Relaxed structures from a DFT study of the Si vacancy on Si/Ti-terminated FeB-type TiSi(010)

They can include metastable forms and reference structures, such as a clean host or a free molecule. Learned potentials proposed many of the starting structures, and made any amorphous part.

A slab (Si47Ti48), relaxed in r2SCAN with the first 48 atoms held:
95
Lattice="9.9791 -6.5063 0 9.9791 6.5063 0 0 0 24" pbc="T T F"
Ti 10.619 -5.362 6.5
Si 9.257 -2.967 6.5
Si 14.246 -2.967 6.5
Ti 6.844 -2.109 6.5
Ti 11.834 -2.109 6.5
Si 3.217 0.286 6.5
Si 8.207 0.286 6.5
Si 13.196 0.286 6.5
Si 18.186 0.286 6.5
Ti 5.63 1.145 6.5
Ti 10.619 1.144 6.5
Ti 15.609 1.144 6.5
Si 9.257 3.539 6.5
Si 14.246 3.539 6.5
Ti 6.844 4.398 6.5
Ti 11.834 4.398 6.5
Ti 8.124 -4.398 8.316
Ti 13.114 -4.398 8.316
Si 5.712 -3.539 8.316
Si 10.701 -3.539 8.316
Ti 4.349 -1.145 8.316
Ti 9.339 -1.145 8.316
Ti 14.328 -1.144 8.316
Si 1.773 -0.286 8.316
Si 6.762 -0.286 8.316
Si 11.752 -0.286 8.316
Si 16.741 -0.286 8.316
Ti 8.124 2.109 8.316
Ti 13.114 2.109 8.316
Si 5.712 2.967 8.316
Si 10.701 2.967 8.316
Ti 9.339 5.362 8.316
Ti 10.619 -5.362 10.131
Si 9.257 -2.967 10.131
Si 14.246 -2.967 10.131
Ti 6.844 -2.109 10.131
Ti 11.834 -2.109 10.131
Si 3.217 0.286 10.131
Si 8.207 0.286 10.131
Si 13.196 0.286 10.131
Si 18.186 0.286 10.131
Ti 5.63 1.145 10.131
Ti 10.619 1.144 10.131
Ti 15.609 1.144 10.131
Si 9.257 3.539 10.131
Si 14.246 3.539 10.131
Ti 6.844 4.398 10.131
Ti 11.834 4.398 10.131
Ti 13.109 -4.397 11.945
Ti 4.338 -1.15 11.949
Ti 14.328 -1.142 11.937
Si 1.766 -0.29 11.947
Si 6.751 -0.299 11.946
Si 11.743 -0.287 11.947
Si 16.74 -0.279 11.948
Ti 8.132 2.104 11.943
Ti 13.114 2.101 11.947
Si 5.729 2.965 11.935
Ti 8.128 -4.386 11.965
Si 5.706 -3.534 11.956
Si 10.687 -3.536 11.959
Ti 9.326 -1.172 11.96
Si 10.71 2.969 11.958
Ti 9.339 5.362 11.954
Si 14.294 -2.96 13.711
Ti 11.886 -2.101 13.736
Si 3.205 0.285 13.74
Si 8.179 0.287 13.725
Si 13.18 0.276 13.741
Si 18.168 0.289 13.746
Si 9.271 3.534 13.747
Ti 10.604 -5.366 13.763
Ti 6.873 -2.118 13.817
Ti 5.61 1.15 13.796
Ti 10.592 1.143 13.823
Ti 15.59 1.157 13.814
Si 14.243 3.541 13.761
Ti 6.868 4.409 13.792
Ti 11.84 4.427 13.843
Si 9.355 -3.004 13.87
Ti 13.066 -4.325 15.34
Ti 7.935 -4.381 15.404
Ti 4.411 -1.096 15.43
Ti 9.418 -1.051 15.377
Ti 14.406 -1.146 15.405
Ti 8.044 2.127 15.409
Ti 13.016 2.095 15.417
Ti 9.422 5.393 15.403
Si 5.504 -3.503 15.704
Si 11.934 -0.349 15.687
Si 16.905 -0.277 15.68
Si 6.927 -0.244 15.673
Si 1.901 -0.127 15.69
Si 5.543 2.988 15.665
Si 10.517 3.007 15.691

A slab (Si47Ti48), relaxed in r2SCAN with the first 48 atoms held:
95
Lattice="9.9791 -6.5063 0 9.9791 6.5063 0 0 0 24" pbc="T T F"
Ti 10.619 -5.362 6.5
Si 9.257 -2.967 6.5
Si 14.246 -2.967 6.5
Ti 6.844 -2.109 6.5
Ti 11.834 -2.109 6.5
Si 3.217 0.286 6.5
Si 8.207 0.286 6.5
Si 13.196 0.286 6.5
Si 18.186 0.286 6.5
Ti 5.63 1.145 6.5
Ti 10.619 1.144 6.5
Ti 15.609 1.144 6.5
Si 9.257 3.539 6.5
Si 14.246 3.539 6.5
Ti 6.844 4.398 6.5
Ti 11.834 4.398 6.5
Ti 8.124 -4.398 8.316
Ti 13.114 -4.398 8.316
Si 5.712 -3.539 8.316
Si 10.701 -3.539 8.316
Ti 4.349 -1.145 8.316
Ti 9.339 -1.145 8.316
Ti 14.328 -1.144 8.316
Si 1.773 -0.286 8.316
Si 6.762 -0.286 8.316
Si 11.752 -0.286 8.316
Si 16.741 -0.286 8.316
Ti 8.124 2.109 8.316
Ti 13.114 2.109 8.316
Si 5.712 2.967 8.316
Si 10.701 2.967 8.316
Ti 9.339 5.362 8.316
Ti 10.619 -5.362 10.131
Si 9.257 -2.967 10.131
Si 14.246 -2.967 10.131
Ti 6.844 -2.109 10.131
Ti 11.834 -2.109 10.131
Si 3.217 0.286 10.131
Si 8.207 0.286 10.131
Si 13.196 0.286 10.131
Si 18.186 0.286 10.131
Ti 5.63 1.145 10.131
Ti 10.619 1.144 10.131
Ti 15.609 1.144 10.131
Si 9.257 3.539 10.131
Si 14.246 3.539 10.131
Ti 6.844 4.398 10.131
Ti 11.834 4.398 10.131
Si 10.7 -3.544 11.943
Ti 9.329 -1.165 11.937
Ti 14.328 -1.134 11.947
Si 6.75 -0.28 11.938
Si 11.737 -0.289 11.946
Si 16.747 -0.283 11.946
Ti 8.134 2.104 11.945
Si 5.732 2.974 11.943
Ti 8.119 -4.383 11.951
Ti 13.117 -4.406 11.957
Si 5.686 -3.54 11.963
Ti 4.338 -1.177 11.965
Si 1.774 -0.298 11.953
Ti 13.11 2.106 11.95
Si 10.703 2.972 11.958
Ti 9.339 5.369 11.954
Si 14.289 -2.961 13.72
Ti 6.876 -2.083 13.726
Ti 11.876 -2.11 13.734
Si 8.197 0.271 13.729
Si 13.147 0.271 13.749
Ti 15.566 1.115 13.74
Ti 10.633 -5.368 13.762
Si 9.372 -3.009 13.813
Si 3.225 0.25 13.757
Si 18.178 0.322 13.756
Ti 10.592 1.144 13.829
Ti 5.614 1.152 13.812
Si 9.266 3.552 13.75
Ti 6.863 4.435 13.814
Ti 11.848 4.396 13.834
Si 14.305 3.474 13.855
Ti 13.07 -4.345 15.349
Ti 7.96 -4.274 15.407
Ti 9.273 -1.17 15.448
Ti 4.485 -1.133 15.445
Ti 14.385 -1.129 15.403
Ti 8.048 2.135 15.399
Ti 12.929 2.079 15.417
Ti 9.41 5.42 15.418
Si 11.872 -0.381 15.684
Si 1.916 -0.163 15.684
Si 6.875 -0.125 15.709
Si 16.857 -0.147 15.676
Si 5.546 3.021 15.671
Si 10.504 3.011 15.7
Si 6.73 -2.314 16.384

A slab (Si47Ti48), relaxed in r2SCAN with the first 48 atoms held:
95
Lattice="9.9791 -6.5063 0 9.9791 6.5063 0 0 0 24" pbc="T T F"
Ti 10.619 -5.362 6.5
Si 9.257 -2.967 6.5
Si 14.246 -2.967 6.5
Ti 6.844 -2.109 6.5
Ti 11.834 -2.109 6.5
Si 3.217 0.286 6.5
Si 8.207 0.286 6.5
Si 13.196 0.286 6.5
Si 18.186 0.286 6.5
Ti 5.63 1.145 6.5
Ti 10.619 1.144 6.5
Ti 15.609 1.144 6.5
Si 9.257 3.539 6.5
Si 14.246 3.539 6.5
Ti 6.844 4.398 6.5
Ti 11.834 4.398 6.5
Ti 8.124 -4.398 8.316
Ti 13.114 -4.398 8.316
Si 5.712 -3.539 8.316
Si 10.701 -3.539 8.316
Ti 4.349 -1.145 8.316
Ti 9.339 -1.145 8.316
Ti 14.328 -1.144 8.316
Si 1.773 -0.286 8.316
Si 6.762 -0.286 8.316
Si 11.752 -0.286 8.316
Si 16.741 -0.286 8.316
Ti 8.124 2.109 8.316
Ti 13.114 2.109 8.316
Si 5.712 2.967 8.316
Si 10.701 2.967 8.316
Ti 9.339 5.362 8.316
Ti 10.619 -5.362 10.131
Si 9.257 -2.967 10.131
Si 14.246 -2.967 10.131
Ti 6.844 -2.109 10.131
Ti 11.834 -2.109 10.131
Si 3.217 0.286 10.131
Si 8.207 0.286 10.131
Si 13.196 0.286 10.131
Si 18.186 0.286 10.131
Ti 5.63 1.145 10.131
Ti 10.619 1.144 10.131
Ti 15.609 1.144 10.131
Si 9.257 3.539 10.131
Si 14.246 3.539 10.131
Ti 6.844 4.398 10.131
Ti 11.834 4.398 10.131
Ti 8.118 -4.38 11.947
Si 5.683 -3.557 11.945
Si 10.705 -3.544 11.938
Ti 4.353 -1.149 11.938
Ti 14.328 -1.141 11.942
Si 1.772 -0.296 11.941
Ti 8.141 2.085 11.948
Si 5.738 2.98 11.936
Ti 13.124 -4.402 11.953
Ti 9.326 -1.158 11.962
Si 6.771 -0.289 11.951
Si 11.745 -0.285 11.952
Si 16.749 -0.269 11.968
Ti 13.109 2.1 11.954
Si 10.706 2.962 11.957
Ti 9.336 5.37 11.967
Si 14.3 -2.959 13.719
Ti 6.859 -2.168 13.704
Ti 11.887 -2.11 13.729
Si 3.216 0.254 13.735
Ti 5.601 1.177 13.715
Si 9.264 3.533 13.738
Ti 10.643 -5.37 13.754
Si 9.385 -3.032 13.809
Si 8.117 0.246 13.825
Si 13.174 0.27 13.764
Si 18.183 0.346 13.786
Ti 10.58 1.129 13.828
Ti 15.59 1.176 13.844
Si 14.228 3.563 13.771
Ti 6.877 4.424 13.826
Ti 11.817 4.418 13.828
Ti 13.076 -4.361 15.334
Ti 7.93 -4.227 15.448
Ti 9.341 -1.2 15.415
Ti 14.417 -1.162 15.424
Ti 4.518 -1.053 15.443
Ti 12.984 2.107 15.431
Ti 8.025 2.152 15.39
Ti 9.43 5.392 15.406
Si 11.908 -0.383 15.688
Si 1.925 -0.159 15.683
Si 16.923 -0.213 15.708
Si 5.542 2.913 15.677
Si 10.498 3.003 15.688
Si 5.474 -3.558 15.762
Si 6.925 -1.811 16.313

A slab (Si47Ti48), relaxed in r2SCAN with the first 48 atoms held:
95
Lattice="9.9791 -6.5063 0 9.9791 6.5063 0 0 0 24" pbc="T T F"
Ti 10.619 -5.362 6.5
Si 9.257 -2.967 6.5
Si 14.246 -2.967 6.5
Ti 6.844 -2.109 6.5
Ti 11.834 -2.109 6.5
Si 3.217 0.286 6.5
Si 8.207 0.286 6.5
Si 13.196 0.286 6.5
Si 18.186 0.286 6.5
Ti 5.63 1.145 6.5
Ti 10.619 1.144 6.5
Ti 15.609 1.144 6.5
Si 9.257 3.539 6.5
Si 14.246 3.539 6.5
Ti 6.844 4.398 6.5
Ti 11.834 4.398 6.5
Ti 8.124 -4.398 8.316
Ti 13.114 -4.398 8.316
Si 5.712 -3.539 8.316
Si 10.701 -3.539 8.316
Ti 4.349 -1.145 8.316
Ti 9.339 -1.145 8.316
Ti 14.328 -1.144 8.316
Si 1.773 -0.286 8.316
Si 6.762 -0.286 8.316
Si 11.752 -0.286 8.316
Si 16.741 -0.286 8.316
Ti 8.124 2.109 8.316
Ti 13.114 2.109 8.316
Si 5.712 2.967 8.316
Si 10.701 2.967 8.316
Ti 9.339 5.362 8.316
Ti 10.619 -5.362 10.131
Si 9.257 -2.967 10.131
Si 14.246 -2.967 10.131
Ti 6.844 -2.109 10.131
Ti 11.834 -2.109 10.131
Si 3.217 0.286 10.131
Si 8.207 0.286 10.131
Si 13.196 0.286 10.131
Si 18.186 0.286 10.131
Ti 5.63 1.145 10.131
Ti 10.619 1.144 10.131
Ti 15.609 1.144 10.131
Si 9.257 3.539 10.131
Si 14.246 3.539 10.131
Ti 6.844 4.398 10.131
Ti 11.834 4.398 10.131
Ti 8.119 -4.386 11.935
Si 10.723 -3.546 11.934
Ti 9.338 -1.15 11.932
Si 6.763 -0.266 11.948
Si 16.731 -0.283 11.941
Ti 8.137 2.101 11.945
Si 10.701 2.963 11.945
Ti 9.344 5.368 11.948
Ti 13.136 -4.432 11.972
Si 5.697 -3.539 11.955
Ti 4.34 -1.159 11.976
Ti 14.323 -1.142 11.951
Si 1.792 -0.29 11.961
Si 11.739 -0.287 11.954
Ti 13.107 2.109 11.952
Si 5.729 2.961 11.952
Ti 10.592 -5.359 13.728
Si 9.309 -2.984 13.72
Si 14.281 -2.968 13.73
Ti 6.872 -2.067 13.73
Si 13.158 0.278 13.749
Si 18.148 0.332 13.729
Ti 15.565 1.129 13.747
Si 9.263 3.546 13.738
Ti 11.868 -2.118 13.804
Si 8.221 0.272 13.76
Ti 5.604 1.128 13.839
Ti 10.608 1.165 13.838
Si 14.306 3.473 13.82
Ti 6.867 4.434 13.82
Ti 11.848 4.368 13.751
Si 3.13 0.215 13.888
Ti 9.375 5.441 15.345
Ti 13.057 -4.318 15.383
Ti 4.596 -1.19 15.399
Ti 14.402 -1.112 15.397
Ti 12.955 2.113 15.406
Ti 8.075 2.157 15.42
Ti 8.094 -4.306 15.459
Ti 9.315 -1.235 15.483
Si 10.568 -3.614 15.666
Si 11.89 -0.291 15.687
Si 6.928 -0.141 15.74
Si 16.875 -0.146 15.67
Si 5.56 3.043 15.678
Si 10.564 3.118 15.691
Si 6.703 -2.367 16.346

A slab (Si47Ti48), relaxed in r2SCAN with the first 48 atoms held:
95
Lattice="9.9791 -6.5063 0 9.9791 6.5063 0 0 0 24" pbc="T T F"
Ti 10.619 -5.362 6.5
Si 9.257 -2.967 6.5
Si 14.246 -2.967 6.5
Ti 6.844 -2.109 6.5
Ti 11.834 -2.109 6.5
Si 3.217 0.286 6.5
Si 8.207 0.286 6.5
Si 13.196 0.286 6.5
Si 18.186 0.286 6.5
Ti 5.63 1.145 6.5
Ti 10.619 1.144 6.5
Ti 15.609 1.144 6.5
Si 9.257 3.539 6.5
Si 14.246 3.539 6.5
Ti 6.844 4.398 6.5
Ti 11.834 4.398 6.5
Ti 8.124 -4.398 8.316
Ti 13.114 -4.398 8.316
Si 5.712 -3.539 8.316
Si 10.701 -3.539 8.316
Ti 4.349 -1.145 8.316
Ti 9.339 -1.145 8.316
Ti 14.328 -1.144 8.316
Si 1.773 -0.286 8.316
Si 6.762 -0.286 8.316
Si 11.752 -0.286 8.316
Si 16.741 -0.286 8.316
Ti 8.124 2.109 8.316
Ti 13.114 2.109 8.316
Si 5.712 2.967 8.316
Si 10.701 2.967 8.316
Ti 9.339 5.362 8.316
Ti 10.619 -5.362 10.131
Si 9.257 -2.967 10.131
Si 14.246 -2.967 10.131
Ti 6.844 -2.109 10.131
Ti 11.834 -2.109 10.131
Si 3.217 0.286 10.131
Si 8.207 0.286 10.131
Si 13.196 0.286 10.131
Si 18.186 0.286 10.131
Ti 5.63 1.145 10.131
Ti 10.619 1.144 10.131
Ti 15.609 1.144 10.131
Si 9.257 3.539 10.131
Si 14.246 3.539 10.131
Ti 6.844 4.398 10.131
Ti 11.834 4.398 10.131
Ti 8.122 -4.392 11.94
Ti 13.127 -4.42 11.936
Si 10.722 -3.547 11.936
Ti 14.321 -1.153 11.947
Ti 9.343 -1.15 11.942
Si 1.769 -0.301 11.944
Si 16.719 -0.288 11.933
Ti 8.132 2.097 11.941
Si 5.694 -3.522 11.963
Ti 4.336 -1.153 11.971
Si 6.77 -0.29 11.959
Si 11.748 -0.279 11.952
Ti 13.114 2.129 11.969
Si 5.724 2.961 11.953
Si 10.693 2.966 11.955
Ti 9.329 5.354 11.956
Ti 10.572 -5.364 13.728
Si 9.32 -2.979 13.727
Si 14.263 -2.991 13.736
Si 13.184 0.289 13.738
Si 18.142 0.295 13.709
Ti 15.588 1.155 13.749
Ti 6.893 -2.102 13.759
Ti 11.866 -2.109 13.799
Si 3.096 0.255 13.806
Si 8.218 0.283 13.765
Ti 5.618 1.137 13.809
Ti 10.625 1.165 13.832
Si 9.236 3.509 13.771
Ti 6.854 4.424 13.825
Ti 11.842 4.372 13.77
Si 14.339 3.521 13.888
Ti 8.125 -4.372 15.363
Ti 9.472 -1.182 15.416
Ti 14.402 -1.115 15.381
Ti 4.506 -0.985 15.367
Ti 12.909 2.119 15.396
Ti 9.356 5.44 15.354
Ti 3.208 2.078 15.458
Ti 8.002 2.086 15.493
Si 10.593 -3.632 15.675
Si 7.01 -0.455 15.744
Si 11.928 -0.279 15.676
Si 16.853 -0.131 15.666
Si 10.527 3.103 15.713
Si 5.64 3.166 15.724
Si 5.468 1.05 16.611
